Relaxed structures: amorphous SiO2/HfO2 with an oxide layer of 50% Pr and 50% Sc

Each slab has the added oxide between SiO2 below and HfO2 above. Learned potentials melted, quenched and relaxed it. DFT then relaxed only its middle, for up to 12 steps.

A slab (Hf24O108Pr4Sc4Si24), relaxed in r2SCAN:
164
Lattice="10.5 0 0 0 10.5 0 0 0 29" pbc="T T F"
O 7.371 4.934 5.205
O 4.651 5.591 5.177
O 9.384 2.866 5.446
O 2.756 3.813 5.413
O 6.246 7.569 5.391
O 1.428 1.684 5.452
O 9.777 0.232 5.716
Si 6.162 5.963 5.694
O 4.251 1.66 5.879
Si 10.389 1.69 6.02
Si 8.045 3.649 6.033
Si 3.29 5.213 5.995
O 2.093 6.323 6.008
O 6.211 10.37 6.017
Si 2.782 2.344 6.101
O 6.855 2.518 6.056
O 8.3 8.687 6.165
Si 6.706 8.83 6.337
O 0.492 8.458 6.355
Si 5.757 1.38 6.492
Si 9.676 9.382 6.6
Si 1.117 7.121 7.046
O 6.214 5.723 7.299
O 8.59 4.231 7.473
O 3.717 4.89 7.525
O 10.267 6.33 7.532
O 10.495 1.789 7.652
O 2.528 2.356 7.719
O 6.161 8.542 7.834
O 5.701 1.542 8.105
O 9.468 9.701 8.171
O 0.676 4.146 8.337
Si 9.78 4.975 8.298
Si 5.046 5.304 8.331
O 2.06 7.514 8.317
Si 1.121 2.605 8.493
O 5.583 4.015 9.136
Si 6.151 8.011 9.33
Si 5.57 2.425 9.449
O 5.273 6.568 9.43
Si 9.067 9.142 9.635
O 9.142 5.289 9.732
O 7.763 8.094 9.721
Si 1.404 7.618 9.882
O 1.485 2.11 10.01
O 4.15 2.181 10.119
O 0.046 8.54 10.074
O 5.202 9.002 10.187
O 6.809 1.956 10.372
O 8.604 10.409 10.505
O 0.88 6.242 10.559
O 2.953 10.468 10.623
O 2.757 7.946 10.713
Si 2.839 1.581 10.803
Si 3.806 9.167 11.044
Si 9.961 5.641 11.098
Si 7.76 1.05 11.313
O 10.368 4.254 11.82
O 8.969 1.987 11.906
O 8.936 6.497 12.043
O 2.917 1.88 12.383
Pr 4.497 6.276 12.44
O 4.493 4.046 12.546
O 7.061 0.44 12.612
O 4.25 8.943 12.555
Si 9.37 3.345 12.704
O 8.016 4.248 12.983
Si 3.655 2.985 13.414
Si 8.131 5.859 13.37
O 2.717 6.072 13.53
O 6.653 6.44 13.757
O 9.963 2.839 14.097
Pr 5.12 10.389 14.172
Pr 8.73 0.672 14.372
O 4.754 2.163 14.357
O 2.504 3.543 14.369
O 9.218 5.896 14.556
O 7.051 10.007 15.204
Hf 2.515 5.305 15.31
O 7.765 2.32 15.497
O 1.553 7.402 15.516
O 4.107 7.112 15.64
Sc 9.172 3.952 15.65
Sc 5.963 3.2 15.777
O 3.534 9.63 15.767
Si 2.894 8.157 16.022
O 4.395 4.605 16.081
O 0.606 4.832 16.08
O 7.25 4.807 16.084
Hf 6.164 6.623 16.095
Sc 9.949 7.106 16.061
O 7.839 7.534 16.294
O 10.067 9.052 16.593
Pr 7.656 9.716 17.447
O 2.512 8.438 17.647
O 5.594 8.355 17.595
O 5.664 0.597 17.73
O 9.36 3.509 17.707
O 9.596 0.716 17.813
O 5.866 3.245 17.804
O 2.461 5.825 17.816
O 9.61 6.111 17.817
O 2.384 0.524 17.921
O 2.401 3.339 17.884
O 5.881 5.847 17.992
Hf 0.687 4.521 18.15
Hf 4.142 9.827 18.129
Hf 0.671 9.93 18.079
Hf 4.124 4.45 18.206
Sc 7.571 4.503 18.274
O 7.721 8.246 19.307
O 0.54 8.31 19.308
Hf 5.93 1.814 19.384
Hf 2.379 1.932 19.418
Hf 9.33 1.927 19.391
Hf 2.411 7.13 19.378
Hf 5.879 7.275 19.416
Hf 9.349 7.128 19.509
O 0.587 3.024 19.584
O 7.622 3.039 19.615
O 4.1 8.35 19.64
O 4.17 3.009 19.656
O 7.622 0.545 19.805
O 4.106 5.795 19.838
O 0.647 0.499 19.878
O 4.154 0.491 19.852
O 0.712 5.775 19.855
O 7.704 5.778 19.881
O 2.4 1.659 21.528
O 5.894 1.657 21.522
O 9.403 1.66 21.52
O 2.4 6.907 21.524
O 5.897 6.908 21.524
O 9.401 6.911 21.522
O 2.398 4.385 21.718
O 5.895 4.386 21.713
O 9.397 4.388 21.715
O 2.401 9.634 21.716
O 5.896 9.636 21.72
O 9.4 9.64 21.716
Hf 0.651 0.256 22.009
Hf 4.148 0.255 22.013
Hf 7.648 0.254 22.007
Hf 0.647 5.505 22.008
Hf 4.147 5.506 22.009
Hf 7.647 5.505 22.007
Hf 2.397 2.921 23.11
Hf 5.896 2.92 23.103
Hf 9.398 2.919 23.102
Hf 2.398 8.17 23.107
Hf 5.898 8.169 23.108
Hf 9.399 8.172 23.104
O 0.648 1.631 23.479
O 4.149 1.631 23.482
O 7.649 1.63 23.473
O 0.645 4.072 23.533
O 4.148 4.073 23.535
O 7.645 4.07 23.529
O 0.648 6.882 23.476
O 4.147 6.88 23.479
O 7.649 6.881 23.476
O 0.648 9.323 23.534
O 4.146 9.322 23.54
O 7.648 9.321 23.533

A slab (Hf24O108Pr4Sc4Si24), relaxed in r2SCAN:
164
Lattice="10.5 0 0 0 10.5 0 0 0 29" pbc="T T F"
O 0.847 8.879 5.073
O 0.932 1.259 5.288
O 0.265 6.257 5.399
O 2.784 7.264 5.415
Si 1.23 7.497 5.843
Si 0.783 10.255 5.924
O 1.045 3.868 5.993
O 5.348 8.243 6.025
O 8.918 4.305 6.062
O 4.71 5.647 6.153
Si 10.377 4.962 6.306
Si 4.135 7.156 6.272
Si 1.398 2.364 6.417
O 9.794 10.191 6.52
O 8.168 1.87 6.643
O 2.973 2.084 6.719
O 4.761 0.127 6.809
O 6.418 3.913 6.84
O 2.071 10.156 6.942
Si 7.937 3.423 7.017
O 7.31 9.97 7.025
Si 5.804 9.42 7.093
Si 8.584 0.428 7.267
Si 3.33 0.616 7.348
Si 5.347 4.935 7.468
O 1.03 7.616 7.472
O 0.608 2.029 7.798
O 3.703 7.353 7.831
O 10.328 5.417 7.869
O 4.253 4.157 8.378
O 5.888 6.121 8.49
O 8.192 3.64 8.59
Si 0.256 6.779 8.637
O 5.713 8.797 8.597
O 9.165 0.664 8.789
Si 4.938 7.411 8.887
O 3.46 0.611 8.956
Si 0.033 1.474 9.197
O 9.545 7.584 9.37
O 1.247 6.271 9.842
Si 4.088 3.607 9.886
O 1.114 0.636 10.034
O 5.331 2.561 9.965
O 10.169 2.771 10.093
Si 8.677 3.344 10.076
O 2.744 2.769 10.177
Si 2.679 1.102 10.323
O 4.471 7.39 10.419
O 7.768 2.234 10.787
O 8.537 4.691 10.915
Si 9.321 8.056 10.922
O 8.37 9.349 10.934
O 4.195 4.836 10.977
Si 6.239 2.029 11.166
O 6.121 0.39 11.444
Si 1.104 6.551 11.426
O 0.376 8.039 11.54
Si 4.115 6.328 11.582
O 3.211 0.612 11.729
O 8.52 7.011 11.868
Si 7.35 9.97 12.027
O 2.577 6.668 12.092
Si 8.985 5.5 12.218
O 0.135 5.532 12.252
O 5.743 2.834 12.469
O 5.132 6.601 12.832
O 8.157 0.526 12.903
O 6.727 8.858 13.058
O 0.013 1.602 13.411
O 8.245 4.931 13.541
O 4.234 8.975 13.636
Pr 4.712 0.851 13.706
Si 9.496 0.442 13.822
Si 5.47 7.962 13.754
O 10.038 9.435 13.799
Pr 1.865 8.94 13.851
Hf 6.397 3.909 14.146
O 2.099 4.072 14.356
O 2.548 0.923 14.611
O 6.675 2.111 14.733
Hf 1.154 2.487 14.793
O 4.732 4.384 14.908
O 2.362 6.979 15.098
O 6.022 7.566 15.215
O 8.928 0.602 15.347
O 9.557 7.023 15.345
O 10.023 3.472 15.615
Sc 9.013 5.199 15.586
Hf 3.058 5.263 15.618
Pr 8.186 8.795 15.575
O 4.876 0.28 15.958
Sc 8.188 2.281 16.115
O 7.278 4.266 16.067
O 1.751 9.374 16.124
Hf 2.888 0.4 16.596
O 1.624 2.169 16.761
Pr 0.724 7.435 17.019
O 1.763 5.132 17.17
O 4.369 5.524 17.427
O 9.53 8.991 17.453
O 6.806 2.068 17.641
O 9.655 5.306 17.574
O 4.238 1.946 17.711
O 9.461 2.182 17.735
Sc 5.467 7.404 17.716
O 6.861 8.938 17.735
O 4.179 9.164 17.676
Hf 0.421 3.619 17.84
Hf 5.67 0.271 17.967
Hf 5.89 4.038 17.991
O 6.845 5.963 18.222
O 2.218 0.263 18.707
O 2.039 7.337 18.995
Sc 3.067 5.469 19.126
O 1.938 3.618 19.225
Hf 8.606 9.238 19.153
Hf 3.121 2.01 19.307
Hf 8.322 1.979 19.312
Hf 8.544 5.492 19.254
Hf 3.117 8.962 19.333
O 7.215 0.29 19.358
O 7.278 3.804 19.41
O 4.556 3.849 19.591
O 4.604 7.398 19.625
O 4.57 0.308 19.743
O 9.825 3.838 19.702
O 9.369 7.324 19.668
O 9.708 0.322 19.76
O 3.363 2.073 21.358
O 8.61 2.071 21.355
O 3.358 5.565 21.36
O 8.607 5.565 21.362
O 3.361 9.064 21.362
O 8.61 9.062 21.36
O 0.636 2.068 21.555
O 5.887 2.067 21.55
O 0.633 5.567 21.564
O 5.885 5.565 21.558
O 0.636 9.064 21.558
O 5.886 9.065 21.555
Hf 4.774 0.317 21.844
Hf 10.024 0.316 21.842
Hf 4.77 3.816 21.843
Hf 10.021 3.816 21.847
Hf 4.771 7.314 21.845
Hf 10.021 7.316 21.851
Hf 2.108 2.067 22.942
Hf 7.358 2.067 22.939
Hf 2.107 5.565 22.947
Hf 7.356 5.565 22.945
Hf 2.107 9.065 22.946
Hf 7.356 9.064 22.943
O 3.401 0.318 23.314
O 8.65 0.319 23.309
O 3.399 3.816 23.317
O 8.649 3.815 23.319
O 3.398 7.315 23.315
O 8.648 7.316 23.32
O 0.961 0.317 23.368
O 6.211 0.318 23.368
O 0.958 3.814 23.374
O 6.208 3.815 23.368
O 0.958 7.318 23.378
O 6.208 7.316 23.371
